Relaxed point defects in Ta5B6 (Cmmm)

Each is one defect in a periodic cell, named by the atoms that it adds and removes. Nearby atoms may have rearranged, and its site needn't be the most stable one. Unless it was free, the lattice is the bulk crystal's, which may come from another functional.

Fe in place of one Ta atom (B54FeTa44, net moment 2 μB), relaxed in PBEsol:
99
Lattice="9.3962 0 0 0 0 -9.8197 -4.6981 11.2914 0" pbc="T T T"
B 1.573 0.89 -8.184
B 4.701 0.886 -8.186
B 7.828 0.89 -8.184
B 0.003 1.857 -8.181
B 3.139 1.858 -8.184
B 6.263 1.858 -8.184
Ta 0.003 4.378 -8.182
Ta 3.13 4.396 -8.187
Ta 6.271 4.396 -8.187
Ta -1.541 6.921 -8.203
Ta 1.546 6.921 -8.203
Ta 4.701 6.906 -8.187
B -1.542 9.417 -8.21
B 1.547 9.417 -8.21
B 4.701 9.43 -8.188
B -3.121 10.393 -8.186
B 0.003 10.369 -8.218
B 3.126 10.393 -8.186
B -1.562 5.135 -6.554
B 1.567 5.135 -6.554
B 3.127 6.181 -6.552
B 6.274 6.181 -6.552
Ta -1.56 11.286 -6.553
Ta 1.565 11.286 -6.553
Ta 0.003 0.002 -6.54
Ta 1.571 2.585 -6.546
Ta 4.701 2.59 -6.547
Ta 7.831 2.585 -6.546
B 4.701 5.127 -6.547
B 0.003 6.179 -6.549
Ta -3.125 8.713 -6.549
Ta 0.003 8.703 -6.545
Ta 3.13 8.713 -6.549
B 1.572 0.896 -4.909
B 4.701 0.897 -4.909
B 7.829 0.896 -4.909
B 0.003 1.866 -4.909
B 3.138 1.862 -4.909
B 6.264 1.862 -4.909
Ta 0.003 4.394 -4.909
Ta 3.133 4.393 -4.909
Ta 6.268 4.393 -4.909
Ta -1.563 6.91 -4.909
Ta 1.568 6.91 -4.909
Ta 4.701 6.91 -4.909
B -1.562 9.429 -4.909
B 1.567 9.43 -4.909
B 4.701 9.424 -4.909
B -3.13 10.397 -4.909
B 0.003 10.397 -4.909
B 3.135 10.397 -4.909
Ta 0.003 0.002 -3.278
Ta 1.571 2.585 -3.272
Ta 4.701 2.59 -3.271
Ta 7.831 2.585 -3.272
B -1.562 5.135 -3.264
B 1.567 5.135 -3.264
B 4.701 5.127 -3.271
B 0.003 6.179 -3.269
B 3.127 6.181 -3.266
B 6.274 6.181 -3.266
Ta -3.125 8.713 -3.269
Ta 0.003 8.703 -3.272
Ta 3.13 8.713 -3.269
Ta -1.56 11.286 -3.265
Ta 1.565 11.286 -3.265
B 1.573 0.89 -1.634
B 4.701 0.886 -1.632
B 7.828 0.89 -1.634
B 0.003 1.857 -1.637
B 3.139 1.858 -1.634
B 6.263 1.858 -1.634
Ta 0.003 4.378 -1.636
Ta 3.13 4.396 -1.631
Ta 6.271 4.396 -1.631
Ta -1.541 6.921 -1.615
Ta 1.546 6.921 -1.615
Ta 4.701 6.906 -1.631
B -1.542 9.417 -1.608
B 1.547 9.417 -1.608
B 4.701 9.43 -1.63
B -3.121 10.393 -1.632
B 0.003 10.369 -1.6
B 3.126 10.393 -1.632
Ta 1.567 2.578 0.001
Ta 4.701 2.589 0.001
Ta 7.835 2.578 0.001
B -1.552 5.122 0.001
B 1.557 5.122 0.001
B 4.701 5.127 0.001
B 0.003 6.108 0.001
B 3.127 6.178 0.001
B 6.274 6.178 0.001
Ta -3.113 8.699 0.001
Ta 3.118 8.699 0.001
Fe 0.003 8.839 0.001
Ta -4.696 11.285 0.001
Ta -1.556 11.286 0.001
Ta 1.561 11.286 0.001

Fe in place of one B atom (B53FeTa45), relaxed in PBEsol:
99
Lattice="9.3962 0 0 0 0 -9.8197 -4.6981 11.2914 0" pbc="T T T"
B 1.642 0.867 -8.182
B 4.701 0.901 -8.182
B 7.759 0.867 -8.182
Fe 0.003 1.924 -8.182
B 3.16 1.858 -8.182
B 6.241 1.858 -8.182
Ta 0.002 4.447 -8.182
Ta 3.138 4.395 -8.182
Ta 6.263 4.395 -8.182
Ta -1.566 6.913 -8.182
Ta 1.571 6.913 -8.182
Ta 4.701 6.91 -8.182
B -1.561 9.417 -8.182
B 1.566 9.417 -8.182
B 4.701 9.444 -8.182
B -3.107 10.385 -8.182
B 0.003 10.394 -8.182
B 3.112 10.385 -8.182
Ta 3.143 0.001 -6.541
Ta 6.258 0.001 -6.541
Ta 1.598 2.616 -6.508
Ta 4.701 2.583 -6.538
Ta 7.804 2.616 -6.508
B -1.564 5.125 -6.545
B 1.569 5.125 -6.545
B 4.701 5.126 -6.542
B 0.003 6.194 -6.536
B 3.134 6.172 -6.542
B 6.267 6.172 -6.542
Ta -3.129 8.702 -6.54
Ta 0.003 8.706 -6.541
Ta 3.135 8.702 -6.54
Ta 4.701 11.272 -6.52
B 1.568 0.896 -4.913
B 4.701 0.89 -4.903
B 7.833 0.896 -4.913
B 0.002 1.865 -4.905
B 3.143 1.851 -4.894
B 6.259 1.851 -4.894
Ta 0.003 4.394 -4.908
Ta 3.137 4.39 -4.902
Ta 6.264 4.39 -4.902
Ta -1.565 6.907 -4.904
Ta 1.57 6.907 -4.904
Ta 4.701 6.903 -4.904
B -1.565 9.426 -4.908
B 1.57 9.426 -4.908
B 4.701 9.422 -4.904
B -3.132 10.393 -4.906
B 0.003 10.389 -4.904
B 3.137 10.393 -4.906
Ta 0.003 0 -3.272
Ta 1.57 2.583 -3.272
Ta 4.701 2.579 -3.272
Ta 7.831 2.583 -3.272
B -1.566 5.126 -3.272
B 1.571 5.126 -3.272
B 4.701 5.119 -3.272
B 0.003 6.177 -3.272
B 3.135 6.173 -3.272
B 6.266 6.173 -3.272
Ta -3.128 8.703 -3.272
Ta 0.003 8.706 -3.272
Ta 3.133 8.703 -3.272
Ta -1.558 11.285 -3.272
Ta 1.563 11.285 -3.272
B 3.143 1.851 -1.65
B 6.259 1.851 -1.65
B 1.568 0.896 -1.632
B 4.701 0.89 -1.642
B 7.833 0.896 -1.632
B 0.002 1.865 -1.639
Ta 0.003 4.394 -1.637
Ta 3.137 4.39 -1.642
Ta 6.264 4.39 -1.642
Ta -1.565 6.907 -1.641
Ta 1.57 6.907 -1.641
Ta 4.701 6.903 -1.641
B -1.565 9.426 -1.637
B 1.57 9.426 -1.637
B 4.701 9.422 -1.641
B -3.132 10.393 -1.639
B 0.003 10.389 -1.641
B 3.137 10.393 -1.639
Ta 3.143 0.001 -0.003
Ta 6.258 0.001 -0.003
Ta 1.597 2.616 -0.037
Ta 4.701 2.584 -0.006
Ta 7.804 2.616 -0.037
B -1.564 5.125 0
B 1.569 5.125 0
B 4.701 5.126 -0.003
B 0.003 6.194 -0.009
B 3.134 6.172 -0.003
B 6.267 6.172 -0.003
Ta -3.129 8.702 -0.004
Ta 0.003 8.706 -0.004
Ta 3.135 8.702 -0.004
Ta 4.701 11.272 -0.024
